Relaxed point defects in GeSn2O6 (P42/mnm)

Each is one defect in a periodic cell, named by the atoms that it adds and removes. Nearby atoms may have rearranged, and its site needn't be the most stable one. Unless it was free, the lattice is the bulk crystal's, which may come from another functional.

Sb in place of one Sn atom (Ge20O120SbSn39, charge +1), relaxed in r2SCAN:
180
Lattice="4.6469 9.2938 -9.2625 4.6469 9.2938 9.2625 9.2938 -4.6469 -9.2625" pbc="T T T"
O 13.078 5.51 -17.01
O 12.533 3.24 -15.363
O 13.001 5.589 -13.953
Ge 11.618 2.324 -13.881
Ge 11.591 6.997 -13.906
O 14.902 8.307 -13.902
O 10.765 6.081 -12.462
O 12.505 7.822 -12.461
O 10.746 1.451 -12.441
O 12.498 3.207 -12.447
Sn 9.296 4.644 -12.357
Sn 13.942 9.291 -12.357
Sn 11.62 2.322 -10.8
Sn 6.975 6.969 -10.805
Sn 11.613 6.972 -10.809
Sn 16.27 11.617 -10.808
O 10.163 -0.881 -10.712
O 10.174 3.772 -10.72
O 8.426 5.523 -10.715
O 13.065 5.523 -10.719
O 10.16 8.416 -10.716
O 14.812 8.417 -10.717
O 13.064 10.165 -10.719
Ge 9.294 -0.003 -9.262
O 10.653 1.351 -9.262
O 7.941 3.289 -9.265
O 12.588 3.288 -9.265
Ge 9.302 4.641 -9.267
O 5.999 6.021 -9.254
O 10.653 6.003 -9.268
O 7.921 7.945 -9.252
O 12.581 7.938 -9.267
Ge 9.292 9.295 -9.262
Ge 13.936 9.294 -9.266
O 10.648 10.65 -9.265
O 15.3 10.652 -9.27
O 17.242 12.595 -9.253
O 10.164 -0.886 -7.808
O 8.416 0.868 -7.814
O 5.524 3.779 -7.814
O 10.177 3.765 -7.818
O 8.43 5.512 -7.811
O 13.066 5.521 -7.814
O 10.164 8.416 -7.815
O 14.817 8.43 -7.813
O 8.41 10.166 -7.808
O 13.072 10.176 -7.813
O 14.824 13.068 -7.808
Sn 6.97 2.323 -7.724
Sn 11.625 2.319 -7.722
Sn 6.99 6.951 -7.717
Sn 11.618 6.968 -7.723
O 5.509 8.43 -7.747
Sn 11.617 11.617 -7.726
Sn 16.262 11.615 -7.733
Sn 9.295 0.005 -6.174
Sn 4.646 4.642 -6.174
Sn 9.31 4.632 -6.175
Sb 4.647 9.293 -6.172
Sn 9.301 9.294 -6.174
Sn 13.942 9.301 -6.174
Sn 13.933 13.941 -6.174
O 7.844 -1.45 -6.082
O 10.747 1.443 -6.083
O 6.092 1.452 -6.083
O 7.848 3.194 -6.084
O 12.496 3.193 -6.082
O 6.096 6.097 -6.082
O 10.743 6.095 -6.083
O 7.845 7.845 -6.082
O 12.491 7.849 -6.083
O 6.055 10.7 -6.1
O 10.743 10.743 -6.084
O 15.412 10.765 -6.083
O 7.822 12.469 -6.083
O 12.492 12.491 -6.084
O 15.389 15.39 -6.082
O 5.587 8.352 -4.69
O 5.603 -0.957 -4.635
O 3.673 0.974 -4.629
O 8.327 0.961 -4.632
Ge 6.97 2.323 -4.633
Ge 11.623 2.318 -4.634
O 5.614 3.686 -4.632
O 10.268 3.672 -4.629
O 3.686 5.634 -4.639
O 8.337 5.603 -4.635
O 12.974 5.613 -4.63
Ge 6.997 6.944 -4.643
Ge 11.62 6.97 -4.633
O 10.257 8.326 -4.631
O 14.909 8.339 -4.634
O 8.31 10.258 -4.64
O 12.981 10.267 -4.634
Ge 6.97 11.617 -4.619
Ge 11.617 11.617 -4.633
O 10.254 12.967 -4.634
O 14.924 12.977 -4.64
O 12.978 14.909 -4.631
O 3.198 -1.449 -3.181
O 6.094 1.45 -3.183
O 10.748 1.442 -3.183
O 3.193 3.204 -3.183
O 7.847 3.197 -3.183
O 12.498 3.194 -3.181
O 6.084 6.119 -3.198
O 10.743 6.096 -3.181
O 12.491 7.845 -3.18
O 7.823 7.859 -3.2
O 6.089 10.734 -3.184
O 10.741 10.744 -3.184
O 7.842 12.49 -3.178
O 12.494 12.491 -3.184
O 10.744 15.39 -3.18
Sn 4.638 0.008 -3.089
Sn 4.645 4.649 -3.094
Sn 9.302 4.639 -3.089
Sn 4.647 9.294 -3.081
Sn 9.292 9.297 -3.095
Sn 13.938 9.295 -3.09
Sn 9.297 13.939 -3.09
Sn 2.318 2.324 -1.546
Sn 6.971 2.324 -1.544
O 5.524 3.776 -1.456
O 3.776 5.524 -1.454
O 8.428 5.524 -1.454
Sn 6.975 6.969 -1.546
Sn 11.613 6.972 -1.542
O 5.523 8.418 -1.457
O 10.162 8.418 -1.452
O 8.414 10.169 -1.457
Sn 6.969 11.62 -1.538
Sn 11.618 11.617 -1.542
O 3.763 0.874 -1.447
O 10.178 3.773 -1.447
O 13.065 5.523 -1.441
O 13.063 10.163 -1.448
O 10.172 13.072 -1.449
O 8.425 14.821 -1.449
O 1.345 1.345 0.009
O 3.287 3.288 -0.007
O 7.94 3.29 -0.002
Ge 4.651 4.647 -0.004
Ge 9.296 4.645 0
O 6.007 6.003 -0.005
O 10.667 5.996 0.01
O 7.935 7.938 -0.005
O 12.589 7.92 0.009
Ge 4.647 9.294 0.001
Ge 9.286 9.3 -0.004
O 5.999 10.653 -0.003
O 10.647 10.652 -0.003
O 7.935 12.59 0.001
Ge 9.294 13.943 0
O 5.515 3.765 1.449
O 3.771 5.51 1.45
O 8.424 5.524 1.447
O 5.521 8.42 1.448
O 8.411 10.175 1.444
Sn 2.325 2.325 1.529
Sn 6.969 6.972 1.54
Sn 11.597 6.99 1.546
O 10.157 8.429 1.451
Sn 6.963 11.622 1.541
O 8.423 14.827 1.454
Sn 4.646 4.639 3.089
Sn 4.647 9.294 3.089
Sn 9.277 9.309 3.088
O 6.096 6.091 3.179
O 7.844 7.845 3.179
O 6.092 10.748 3.181
O 7.84 12.497 3.179
O 3.679 5.602 4.629
Ge 6.968 6.971 4.629
O 5.613 8.328 4.633
Ge 6.965 11.623 4.629
O 6.09 10.747 6.082
Sn 4.647 9.294 6.173
O 5.523 8.418 7.822
Ge 4.646 9.294 9.253
